Relaxed surfaces of NaLi3Si4O10 (C2/m)

Miller indices refer to the conventional cell with roughly a = 5.0 Å, b = 9.0 Å, c = 9.7 Å, beta = 101.3°. A slab's termination, or an adsorbate's site, needn't be the most stable one. Unless it was free, the lattice is the bulk crystal's, which may come from another functional.

A (001) slab (12 Li, 4 Na, 40 O and 16 Si atoms), relaxed in r2SCAN+rVV10:
72
Lattice="5.0852 0 0 0.2274 8.6726 0 0 0 33.9203" pbc="T T F"
Na 3.816 2.249 7.98
O 4.884 0.385 8.826
O 2.523 4.599 8.79
O 1.707 2.172 8.882
O 5.003 3.991 8.894
O 4.385 6.513 8.893
O 2.595 8.389 8.873
Si 1.26 0.712 9.521
Si 1.4 3.666 9.521
Si 3.921 5.083 9.507
Si 4.045 7.977 9.508
O 1.184 0.728 11.092
O 1.433 3.72 11.092
O 3.839 5.063 11.083
O 4.091 8.056 11.084
Li 4.591 0.892 12.19
Li 1.743 2.16 12.188
Li 5 3.989 12.182
Li 2.164 5.246 12.181
Li 4.404 6.496 12.171
Li 2.581 8.319 12.179
O 2.906 1.077 13.276
O 0.231 2.429 13.275
O 0.479 5.416 13.274
O 2.895 6.766 13.274
Si 2.83 1.077 14.848
Si 0.273 2.494 14.847
Si 0.403 5.414 14.846
Si 2.932 6.83 14.847
O 4.302 1.414 15.529
O 1.773 2.184 15.465
O 4.967 3.973 15.464
O 1.876 5.749 15.528
O 4.433 6.521 15.465
O 2.537 8.307 15.465
Na 2.855 3.982 16.958
Na 0.425 8.319 16.962
O 3.836 2.214 18.391
O 1.404 6.552 18.393
O 1.28 1.445 18.455
O 0.743 3.993 18.455
O 3.933 5.78 18.455
O 3.399 8.328 18.457
Si 2.78 1.135 19.073
Si 0.223 2.552 19.073
Si 0.348 5.471 19.074
Si 2.877 6.887 19.074
O 2.822 1.199 20.646
O 0.147 2.551 20.645
O 0.385 5.535 20.646
O 2.801 6.885 20.646
Li 1.31 1.468 21.733
Li 3.547 2.736 21.73
Li 0.699 3.982 21.741
Li 3.961 5.805 21.749
Li 1.116 7.055 21.739
Li 3.365 8.312 21.738
O 1.869 2.9 22.828
O 4.275 4.245 22.836
O 4.527 7.238 22.838
O 1.847 8.581 22.828
Si 1.793 2.916 24.399
Si 4.321 4.324 24.412
Si 4.445 7.217 24.413
Si 1.88 8.635 24.399
O 1.346 1.456 25.039
O 0.686 3.912 25.047
O 3.981 5.788 25.027
O 3.363 8.31 25.026
O 3.254 3.243 25.094
O 0.757 7.701 25.13
Na 4.322 1.38 25.94

A (221) slab (18 Li, 6 Na, 60 O and 24 Si atoms), relaxed in r2SCAN+rVV10 with the first 45 atoms held:
108
Lattice="5.0852 0 0 -0.624 20.6943 0 0 0 27.959" pbc="T T F"
O 2.426 6.479 11.798
Si 0.953 7.237 11.845
Li 3.312 20.461 11.82
O 1.979 11.359 11.964
Na 4.432 15.354 11.978
O 1.8 19.349 11.993
Si 3.45 2.777 12.111
Li 0.467 10.247 12.137
O 1.977 3.535 12.159
O 2.331 13.973 12.544
Si 1.841 17.874 12.539
O 3.375 1.326 12.718
O 4.506 3.773 12.896
Li 1.693 0.25 12.979
O 3.342 17.422 13.062
O 4.473 19.869 13.24
Si 0.922 3.322 13.418
O 0.432 7.222 13.413
Li 2.296 10.949 13.821
O 0.786 17.661 13.799
Si 4.398 18.419 13.847
O 0.963 1.846 13.965
Na 3.416 5.841 13.98
O 0.784 9.836 13.994
Li 4.536 0.734 14.138
Si 1.81 13.958 14.112
O 0.337 14.716 14.16
O 1.315 4.461 14.546
Si 0.825 8.361 14.541
O 1.735 12.508 14.719
O 2.866 14.954 14.897
Li 0.053 11.432 14.98
O 2.326 7.91 15.063
O 3.457 10.356 15.241
Si 4.367 14.503 15.42
O 3.877 18.404 15.415
Li 1.28 1.436 15.822
O -0.231 8.148 15.8
Si 3.382 8.906 15.848
O 4.853 0.324 15.995
O 4.408 13.028 15.966
Na 1.776 17.023 15.981
Si 0.794 4.445 16.114
Li 2.896 11.915 16.139
O 4.406 5.204 16.161
O -0.385 16.603 7.61
Li 0.998 17.915 7.684
Li 3.858 18.191 8.144
O 4.659 1.48 8.191
O 0.139 19.574 8.196
O 4.595 13.839 8.445
Si -0.26 15.449 8.689
Si 0.59 0.31 8.824
O 2.295 17.893 9.065
Na 2.501 10.526 9.17
O 1.277 15.42 9.239
O 2.094 0.903 9.265
O 2.946 5.853 9.276
O -0.267 11.192 9.337
Si 3.638 1.422 9.504
Si 4.517 12.728 9.661
Li -0.098 9.273 9.815
O 3.768 15.861 9.948
Si 2.259 16.511 9.882
O 4.598 0.194 10.136
Na 1.241 4.707 10.088
Li 1.61 19.261 10.099
O 3.45 8.427 10.192
O 2.954 12.915 10.152
Si 3.429 6.801 10.415
O 3.737 2.713 10.452
O 0.397 13.249 10.912
O -0.132 6.361 10.994
O 0.973 8.743 11.28
Si 1.923 12.845 11.407
O 1.574 16.757 11.361
Li 2.64 9.419 11.537
O -0.45 15.611 16.578
Si 4.348 19.544 16.569
O 0.796 2.961 16.689
O 1.863 5.409 16.885
O 0.799 19.077 16.959
Li 4.349 2.028 17.296
Si 3.385 5.017 17.534
O 3.053 9.01 17.472
O 2.194 11.492 17.788
O 3.324 19.28 17.769
O 3.364 3.47 17.927
Li 4.668 13.172 17.918
O 2.422 16.491 17.984
Si 3.939 15.893 18.072
Li 1.94 2.376 18.239
Si 1.794 19.677 18.196
O 2.16 0.525 18.324
Si 3.163 10.277 18.442
Na 0.862 6.634 18.525
O 3.754 6.138 18.582
O 4.706 10.796 18.674
O -0.153 16.965 18.695
O 3.906 14.504 18.881
Si 1.124 11.394 19.111
Si 1.385 16.991 19.25
O 1.616 18.586 19.45
O 0.947 12.842 19.694
O 2.143 10.231 19.752
Li 2.326 14.249 19.786
Li 0.106 14.563 20.286
O 1.51 15.83 20.332

A (011) slab (12 Li, 4 Na, 40 O and 16 Si atoms), relaxed in r2SCAN+rVV10 with the first 34 atoms held:
72
Lattice="4.9703 0 0 2.0794 13.0361 0 0 0 29.6108" pbc="T T F"
O 2.418 1.264 11.824
Si 4.939 3.508 11.93
O 3.52 8.378 11.879
Si 2.517 9.619 12.308
O 4.511 4.994 12.527
O 6.005 8.908 12.45
Li 3.931 0.792 12.922
O 4.903 2.401 13.048
O 2.552 12.698 13.312
Li 1.445 1.271 13.438
O 2.944 10.106 13.833
O 1.451 6.191 13.91
Si 4.939 5.481 14.053
Si 2.517 11.591 14.431
O 2.958 0.8 14.537
O 3.936 6.722 14.482
Li 3.931 2.542 14.805
Na 4.97 9.06 14.805
O 4.903 4.284 15.074
O 6.005 11.398 15.129
Si 2.454 6.528 15.18
Si 5.002 12.639 15.558
O 3.52 11.928 15.7
O 2.026 8.013 15.777
Li 1.445 3.812 16.173
O 2.418 5.421 16.299
O 2.958 2.682 16.562
Li 3.931 4.291 16.688
O 3.35 0.09 17.084
O 3.936 9.211 17.161
Si 2.454 8.501 17.303
Si 2.922 1.575 17.681
O 6.421 9.742 17.732
O 5.443 3.82 17.787
O 1.405 0.381 7.315
O 2.294 10.948 8.135
Si 2.446 12.487 8.247
O 3.947 0.3 8.453
Si 2.392 0.669 8.597
O 2.219 2.152 9.214
Na 5.195 5.166 9.563
Li 6.459 10.259 9.617
Li 3.71 10.62 9.603
O 3.553 12.714 9.564
O 4.984 9.45 9.995
O 3.913 3.288 10.683
O 5.488 6.916 10.737
Si 2.48 2.486 10.804
O 1.419 3.708 11.171
Si 5.029 8.377 11.161
O 2.563 10.743 11.183
Li 3.287 12.498 11.543
Na 2.45 6.368 11.833
Li 1.639 5.517 18.049
Na 2.614 12.085 17.955
O 1.429 1.378 18.345
O 2.435 7.354 18.4
Si 4.914 9.727 18.406
Si 5.377 2.582 18.794
O 3.928 1.861 18.913
O 4.378 11.077 19.048
Li 3.73 7.408 19.747
O 4.959 8.683 19.661
O 1.4 5.484 20.04
Li 1.425 7.601 19.995
O 0.702 2.978 20.371
Li 4.313 10.171 20.645
Si 5.472 4.439 20.986
O 3.917 4.838 21.122
Si 2.525 5.676 21.343
O 2.776 7.221 21.378
O 1.478 4.782 22.281

A (011) slab (18 Li, 6 Na, 60 O and 24 Si atoms), relaxed in r2SCAN+rVV10 with the first 34 atoms held:
108
Lattice="4.9703 0 0 2.0794 13.0361 0 0 0 36.1113" pbc="T T F"
O 4.903 4.284 15.074
O 6.005 11.398 15.129
Si 2.454 6.528 15.18
Si 5.002 12.639 15.558
O 3.52 11.928 15.7
O 2.026 8.013 15.777
Li 1.445 3.812 16.173
O 2.418 5.421 16.299
O 2.958 2.682 16.562
Li 3.931 4.291 16.688
O 3.35 0.09 17.084
O 3.936 9.211 17.161
Si 2.454 8.501 17.303
Si 2.922 1.575 17.681
O 6.421 9.742 17.732
O 5.443 3.82 17.787
Li 1.445 5.562 18.056
Na 2.485 12.08 18.056
O 2.418 7.304 18.324
O 1.44 1.381 18.38
Si 4.939 9.548 18.43
Si 0.437 2.623 18.808
O 3.925 1.912 18.951
O 4.511 11.033 19.028
Li 3.931 6.832 19.423
O 4.903 8.441 19.549
O 5.443 5.702 19.813
Li 1.445 7.311 19.939
O 0.865 3.11 20.334
O 6.421 12.231 20.411
Si 4.939 11.52 20.553
Si 5.408 4.595 20.932
O 2.958 6.839 21.037
O 3.936 12.762 20.982
O 1.249 0.51 7.342
O 2.213 11.043 8.145
Si 2.309 12.59 8.273
O 3.776 0.34 8.461
Si 2.246 0.8 8.618
O 2.185 2.324 9.176
Na 5.238 5.104 9.531
Li 3.639 10.533 9.478
Li 6.364 10.277 9.594
O 3.378 12.877 9.593
O 4.919 9.372 9.956
O 3.977 3.385 10.692
O 5.486 6.857 10.73
Si 2.528 2.61 10.766
Si 5.007 8.314 11.138
O 2.57 10.648 11.09
O 1.471 3.8 11.252
Li 3.207 12.421 11.481
O 2.509 1.317 11.666
Na 2.439 6.258 11.83
O 3.527 8.285 11.938
Si 4.975 3.551 11.997
Si 2.515 9.544 12.235
O 5.987 8.903 12.397
O 4.481 4.99 12.601
Li 3.939 0.784 12.887
O 4.964 2.373 13.029
Li 1.498 1.216 13.332
O 2.545 12.672 13.269
O 2.929 10.121 13.752
O 1.445 6.199 13.928
Si 4.935 5.503 14.09
Si 2.515 11.575 14.411
O 2.961 0.788 14.511
O 3.938 6.739 14.505
Na 4.986 9.048 14.662
Li 3.947 2.526 14.822
Na 2.903 2.067 21.311
Li 3.911 8.586 21.309
O 3.921 4.396 21.613
O 4.912 10.338 21.598
Si 2.456 12.575 21.686
Si 2.922 5.637 22.047
O 1.443 4.92 22.191
O 4.919 1.014 22.304
Li 6.391 9.888 22.759
O 2.434 11.496 22.837
O 2.934 8.75 23.058
Li 3.939 10.338 23.22
O 1.939 2.14 23.616
O 3.336 6.139 23.553
Si 0.404 1.577 23.793
O 4.388 2.85 24.145
Si 2.891 7.614 24.158
Na 5.477 5.138 24.421
O 5.408 9.953 24.46
Li 6.642 11.634 24.592
Si 2.884 2.766 24.843
O 1.394 7.444 24.821
O 0.343 0.472 24.935
Si 5.348 8.632 25.35
O 2.291 4.115 25.436
O 3.901 7.892 25.4
O 2.947 1.77 26.136
Li 1.664 0.525 26.253
Li 4.336 0.639 26.539
O 6.494 11.492 26.551
O 5.676 8.98 26.934
Li 2.28 3.282 27.068
Si 5.573 10.474 27.507
O 4.036 10.932 27.661
O 0.747 0.248 27.887
Si 2.624 11.729 27.856
O 6.559 10.817 28.795

A (120) slab (21 Li, 7 Na, 70 O and 28 Si atoms), relaxed in r2SCAN+rVV10 with the first 48 atoms held:
126
Lattice="9.7739 0 0 -2.1148 13.1559 0 0 0 26.4115" pbc="T T F"
Li 2.772 2.92 11.308
Si -1.104 10.088 11.282
O 8.28 8.486 11.388
O 0.44 10.354 11.435
O 8.623 5.865 11.471
Li 2.243 5.971 11.568
Na 6.073 12.549 11.568
O 4.047 1.589 11.701
O 5.981 3.457 11.748
O 5.637 6.078 11.665
Li 1.715 9.023 11.828
Si 5.591 1.855 11.854
O 3.519 4.509 12.105
O 4.924 9.509 12.323
Si -0.047 2.472 12.418
Si 5.062 4.685 12.356
O 7.751 10.804 12.45
O 1.497 2.649 12.669
Si -0.576 5.303 12.92
Li 1.186 11.291 12.946
O 8.809 3.7 13.026
O 9.152 1.08 13.108
O 0.968 5.569 13.073
Li 2.772 1.186 13.206
Na 6.602 7.764 13.206
O 6.166 1.293 13.303
O 2.461 9.96 13.339
O 4.395 11.828 13.386
Li 2.243 4.238 13.466
Si 4.005 10.226 13.492
O 1.933 12.88 13.742
O 5.452 4.724 13.961
Si 3.476 13.056 13.994
O 8.28 6.019 14.088
Si -1.633 10.843 14.056
O -0.089 11.019 14.307
Si -0.047 0.517 14.557
Li 1.715 6.505 14.584
O 1.497 0.784 14.711
O 7.566 9.45 14.746
O 7.222 12.071 14.664
Na 7.13 2.979 14.844
Li 1.186 9.557 14.844
O 4.58 9.664 14.941
O 2.99 5.174 14.976
O 4.924 7.043 15.023
Si 4.534 5.44 15.13
Li 0.657 12.608 15.103
Li 4.473 3.194 7.741
O 2.788 3.919 7.741
Li 1.362 12.485 7.684
O 4.056 10.643 7.882
O 6.782 11.369 7.901
O -0.283 11.929 7.92
O 1.785 7.096 7.992
O 0.172 2.646 8.235
Li 3.254 5.777 8.231
Na 6.949 7.874 8.279
O 5.729 2.262 8.548
Si 5.245 11.468 8.488
O 5.033 13.092 8.543
Si 1.541 3.549 8.615
Si -1.62 11.774 8.705
O 5.877 5.916 8.967
Si 0.832 6.532 9.077
O -0.822 6.953 9.094
Li 2.894 8.191 9.092
O 2.45 13.028 9.114
Si 5.908 0.8 9.153
O 0.953 4.908 9.348
Li 2.735 11.007 9.292
O 0.206 0.086 9.546
Si 0.347 1.679 9.568
Na 6.978 3.965 9.56
O 1.926 2.291 9.739
O -1.651 10.608 9.86
O 3.498 6.523 10.037
O 5.501 8.256 10.116
O 5.333 10.95 10.119
Li 3.342 0.726 10.187
Si 5.09 6.615 10.161
O 3.1 9.49 10.408
O 6.431 1.01 10.743
Si -0.742 7.218 10.728
O 0.919 7.259 10.652
Si 4.664 9.561 10.69
O 9.296 2.285 10.827
O 6.022 0.087 15.584
O 8.888 1.363 15.669
Si 8.539 5.968 15.721
Si 4.172 8.31 15.683
O 2.511 8.269 15.759
O 0.329 6.038 16.003
Li 2.202 1.647 16.224
O 7.871 4.578 16.293
O 7.703 7.272 16.295
Si 8.114 8.913 16.251
O -0.068 9.005 16.375
O 5.08 4.921 16.551
O 3.618 0.081 16.673
Si 5.197 0.693 16.844
O 5.339 2.286 16.866
Na 6.225 11.563 16.851
Li 0.694 4.521 17.119
O 2.477 10.62 17.063
Si 9.41 1.572 17.259
O 0.979 2.5 17.297
Li 0.536 7.337 17.319
O 4.251 8.576 17.317
Si 2.597 8.997 17.334
O 7.327 9.612 17.445
Si 5.049 3.754 17.706
Si 1.888 11.979 17.797
O 9.589 0.11 17.863
O 8.17 2.436 17.869
Si 7.959 4.061 17.924
Na 6.255 7.654 18.133
Li 0.175 9.751 18.181
O 3.257 12.882 18.176
O 1.645 8.432 18.42
O 3.713 3.599 18.492
O 6.421 4.159 18.51
O -0.627 4.885 18.529
Li 2.068 3.043 18.728
O 0.642 11.609 18.671
Li -1.043 12.335 18.671

A (13-1) slab (15 Li, 5 Na, 50 O and 20 Si atoms), relaxed in r2SCAN+rVV10 with the first 28 atoms held:
90
Lattice="8.6756 0 0 -2.4843 9.6639 0 0 0 26.4785" pbc="T T F"
Si 1.152 7.78 11.091
O 6.841 6.212 11.243
O 1.156 6.238 11.406
O -0.311 1.829 11.529
O 4.799 1.764 11.533
O -2.04 8.613 12.437
O 1.526 8.677 12.434
O 5.169 4.204 12.56
O -0.516 4.229 12.724
Si -0.581 2.669 12.926
Si 5.173 2.662 12.875
Li 6.612 5.364 12.91
O 4.102 8.705 13.031
Na 2.269 0.583 13.239
Li 1.027 5.415 13.239
O 6.627 2.125 13.447
Li 4.117 5.466 13.568
Si 2.634 8.161 13.553
Si 5.556 8.169 13.603
O 2.57 6.601 13.755
O 5.56 6.627 13.918
O 0.528 2.153 14.045
O 4.093 2.217 14.041
O 2.365 9.002 14.949
O 5.93 9.066 14.945
O 0.898 4.593 15.072
O 3.888 4.618 15.236
Si 0.901 3.05 15.387
O 4.857 3.824 7.173
Li 6.449 5.477 7.337
Li 0.613 6.211 7.402
O 6.542 7.502 7.427
O 1.233 8.147 7.449
Na -0.668 9.127 7.45
O -0.464 4.543 7.519
Li 3.786 5.255 7.797
O 3.951 8.16 8.1
O 2.266 6.041 8.436
Si 2.398 7.663 8.392
Si 5.395 7.462 8.521
Si 5.067 3.16 8.553
Si -0.558 3.48 8.648
O 0.122 1.9 8.805
O 4.502 1.594 8.937
O 5.15 5.932 8.932
O 6.588 3.225 9.194
O 4.015 3.721 9.844
O 5.819 8.345 9.921
O 0.442 3.878 10.004
Li 2.038 5.207 10.022
O 2.247 8.238 9.983
Na 6.452 0.104 10.319
Si 3.807 2.156 10.308
Si 0.683 2.259 10.309
Li 5.367 5.147 10.628
O -0.301 8.336 10.583
O 2.23 1.855 10.659
Si -1.78 7.786 11.016
Li -0.337 5.192 11.157
Li 2.391 5.639 15.322
Si 3.834 3.045 15.462
O -0.177 8.975 15.819
O 2.354 2.495 15.896
Li 5.363 5.684 15.851
Na 6.762 1.062 16.16
Si 1.37 8.571 16.169
Si -1.754 8.674 16.171
O -0.193 2.593 16.495
Li 0.016 5.623 16.457
O 1.612 6.952 16.474
O 4.91 2.485 16.558
O 6.714 7.109 16.635
O 4.141 7.606 17.285
O 5.579 4.898 17.547
O 6.227 9.237 17.542
O 1.931 8.931 17.674
Si 2.611 7.351 17.83
Si 5.662 7.67 17.926
Si 5.334 3.369 17.958
O -0.213 4.79 18.042
Si -0.344 3.167 18.086
O 6.778 2.67 18.378
Li 6.943 5.575 18.682
Na 2.722 1.703 19.029
O 0.82 2.683 19.029
O 2.518 6.287 18.959
O 4.187 3.328 19.051
Li 1.441 4.62 19.077
Li 4.28 5.353 19.141
O 5.872 7.006 19.305

A (31-1) slab (21 Li, 7 Na, 70 O and 28 Si atoms), relaxed in r2SCAN+rVV10 with the first 48 atoms held:
126
Lattice="10.5382 0 0 -4.8389 12.2821 0 0 0 26.9048" pbc="T T F"
Si 5.419 7.536 11.338
Li 5.752 1.917 11.354
O 6.87 6.927 11.359
O 2.842 10.401 11.4
O 8.743 0.569 11.485
Na 2.251 5.775 11.825
Li -0.169 11.916 11.825
O -4.242 10.981 12.166
O 1.659 1.149 12.25
Si -0.918 4.014 12.312
O 8.169 4.623 12.291
Li -1.251 9.633 12.297
Si 2.903 2.228 12.434
O 1.708 8.218 12.441
O 4.299 1.501 12.479
Si 8.4 1.439 12.844
O 7.005 2.166 12.798
O 4.757 7.732 12.837
O -0.894 2.519 13.027
Li 7.716 6.317 12.981
O -1.704 11.327 12.987
Si -3.156 11.936 12.965
O 0.168 4.969 13.112
Li 6.634 4.034 13.452
Na 4.214 10.175 13.452
O 2.561 3.098 13.793
Li 5.551 1.75 13.924
O 3.623 5.548 13.877
Si 1.046 8.414 13.94
O -0.406 9.022 13.918
O 8.51 0.335 14.068
O 6.262 5.901 14.107
Si 4.867 6.628 14.061
O -1.57 6.566 14.425
Si -0.174 5.839 14.471
O -3.818 12.131 14.464
O 5.098 3.445 14.614
Si 3.647 4.053 14.592
Li -0.859 10.717 14.608
O 1.07 6.919 14.654
O 2.132 9.369 14.739
Na 0.478 2.292 15.079
Li -1.941 8.433 15.079
O 4.524 7.498 15.42
O 6.397 1.14 15.545
O 5.586 9.948 15.504
Si 7.848 0.531 15.567
Li 7.515 6.15 15.551
Li 6.58 5.885 6.937
O 7.272 4.233 7.228
O 5.946 0.805 7.681
Li 4.208 1.065 7.958
O 5.167 6.113 7.991
O -0.549 3.791 8.185
O 2.554 6.915 8.201
Si 8.306 3.733 8.293
Li 5.621 4.177 8.271
O -0.133 8.165 8.421
Na 4.634 10.104 8.64
Si 7.003 0.897 8.802
O 7.921 2.259 8.901
Si 3.859 6.15 8.892
Si 1.146 7.402 8.929
O 3.21 1.951 9.139
O 3.265 4.643 9.091
O 3.29 11.894 9.053
Si -0.435 4.724 9.548
O 8.438 4.974 9.492
O -4.154 11.213 9.501
Li -0.804 9.589 9.578
O 0.567 5.981 9.667
Na 1.089 1.151 9.801
Si 3.729 3.27 9.871
O 1.929 8.39 9.983
O 5.338 3.405 10.071
Li -2.447 7.65 10.207
O 6.396 0.462 10.38
O 4.275 6.699 10.439
O 5.465 9.03 10.649
O -2.438 9.456 10.683
Si -3.874 10.213 10.692
Si 2.943 11.864 10.666
Li 7.002 4.952 10.826
O -0.193 3.793 10.851
O 0.241 10.132 11.149
Si 1.589 9.31 11.235
O 2.868 3.395 11.294
O -0.139 4.673 15.611
Si -3.699 11.039 15.67
O -2.351 10.217 15.756
Li 6.266 3.116 16.079
O 2.922 4.274 16.054
Si 5.485 8.485 16.239
Si 1.764 10.136 16.213
O 0.328 10.893 16.222
O 2.963 11.32 16.256
O 8.992 1.368 16.466
O 6.871 7.605 16.525
Li 5.176 0.417 16.697
O 7.929 4.662 16.833
O -4.039 11.959 16.922
Si -1 4.797 17.034
Na 1.64 6.916 17.103
O 2.162 2.086 17.238
Li -1.306 10.761 17.327
O 4.829 3.093 17.413
Si 3.164 3.343 17.357
O 2.044 9.136 17.404
O -0.536 3.424 17.814
O -0.481 6.116 17.766
O 5.138 8.455 17.852
Si 1.583 0.665 17.976
Si 9.408 1.918 18.013
O 5.347 5.808 18.004
Si 6.264 7.17 18.103
Na 3.795 10.246 18.264
O -1.977 12.184 18.484
Li 7.646 3.89 18.634
Si 4.962 4.334 18.612
O 0.175 1.152 18.704
O 3.279 4.276 18.719
O 8.101 1.954 18.913
Li -1.479 7.002 18.947
O 7.321 7.262 19.224
O 5.995 3.834 19.677
Li 6.687 2.182 19.968

A (110) slab (9 Li, 3 Na, 30 O and 12 Si atoms), relaxed in r2SCAN+rVV10 with the first 21 atoms held:
54
Lattice="5.0852 0 0 1.0162 9.7209 0 0 0 28.1398" pbc="T T F"
O 3.013 6.23 11.67
Na 5.114 7.698 11.94
O 2.13 9.165 12.21
Li 1.149 2.667 12.836
O 2.661 3.791 12.776
Si 2.62 5.348 13.008
O 1.119 5.897 13.426
Si 2.651 9.503 13.741
O 4.124 8.771 13.943
O 1.71 1.326 14.036
Li 3.392 2.433 14.07
O 5.073 3.539 14.104
O 3.676 5.815 14.197
Si 5.149 5.083 14.399
O 1.596 8.69 14.714
Si 5.179 9.239 15.132
Li 0.549 2.198 15.304
O 4.123 1.074 15.363
O 0.584 5.421 15.93
Na 2.685 6.889 16.2
O 4.786 8.356 16.47
O 5.161 5.592 7.602
Na 2.584 8.485 7.902
Li 4.013 4.281 8.164
O 5.176 8.323 8.182
O 3.588 1.28 8.487
Si 5.031 6.721 8.675
Li 2.238 2.443 9.205
O 3.47 6.823 9.21
Si 5.124 9.687 9.189
O 2.766 4.338 9.664
O 1.608 9.618 9.672
O 0.995 6.491 9.947
Si 2.525 5.861 10.143
O 4.129 9.293 10.452
Si 1.65 0.255 10.894
O 1.766 1.833 10.944
Li 3.049 3.158 11.201
O 5.319 2.983 16.9
Li 4.193 1.691 17.33
Si 5.166 4.503 17.274
O 3.626 5.019 17.577
O 1.762 7.848 18.107
Si 5.336 8.499 18.05
O 1.091 4.957 18.416
O 4.245 0.29 18.615
O 4.314 7.571 18.84
Si 2.625 4.689 18.914
O 2.926 3.215 19.391
Li 2.819 1.434 19.478
Si 2.799 7.57 19.45
O 2.726 6.004 19.913
Li 0.063 0.024 20.323
O 2.538 8.774 20.437
